Relaxed structures from a DFT study of a free-standing (10-10) film of 6 cation layers cut from wurtzite (P63mc) GaN; bare

They can include metastable forms, forms that only their symmetry keeps from distorting, and reference structures, such as a clean host or a free molecule. Many lattices were held, and may come from another functional. Learned potentials proposed many of the starting structures, and made any amorphous part.

A film (12 Ga and 12 N atoms), relaxed in r2SCAN+rVV10:
24
Lattice="3.1847 0 0 0 5.1883 0 0 0 28.7" pbc="T T F"
N 3.164 1.949 7.017
Ga 3.164 0.152 7.272
Ga 1.572 2.565 7.823
N 1.571 4.515 7.905
Ga 1.572 0.011 9.801
N 1.572 1.953 9.755
Ga 3.164 2.575 10.659
N 3.164 4.536 10.677
N 3.164 1.948 12.514
Ga 3.164 5.186 12.522
Ga 1.571 2.587 13.427
N 1.571 4.541 13.431
N 1.571 1.947 15.27
Ga 1.571 5.181 15.273
Ga 3.163 2.591 16.178
N 3.163 4.542 16.186
N 3.163 1.941 18.024
Ga 3.163 5.168 18.042
Ga 1.571 2.604 18.9
N 1.57 4.545 18.945
N 1.57 1.918 20.796
Ga 1.57 5.156 20.877
Ga 3.162 2.743 21.43
N 3.162 4.54 21.683

A film (12 Ga and 12 N atoms), relaxed in r2SCAN+rVV10:
24
Lattice="3.1847 0 0 0 5.1883 0 0 0 28.7" pbc="T T F"
N 3.182 1.947 6.999
Ga 3.182 0.151 7.254
Ga 1.59 2.563 7.805
N 1.59 4.514 7.888
N 1.59 1.95 9.737
Ga 1.59 0.009 9.785
Ga 3.183 2.572 10.641
N 3.182 4.533 10.66
N 3.183 1.944 12.496
Ga 3.183 5.181 12.507
Ga 1.591 2.582 13.408
N 1.591 4.536 13.415
N 1.592 1.941 15.25
Ga 1.592 5.174 15.259
Ga 0 2.589 16.153
N 3.184 4.539 16.172
N 0.001 1.933 18.003
Ga 0.001 5.17 18.034
Ga 1.593 2.619 18.837
N 1.593 4.551 18.907
N 1.593 2.494 20.836
Ga 1.593 4.448 20.942
Ga 0.001 1.658 21.371
N 0.001 5.071 21.701
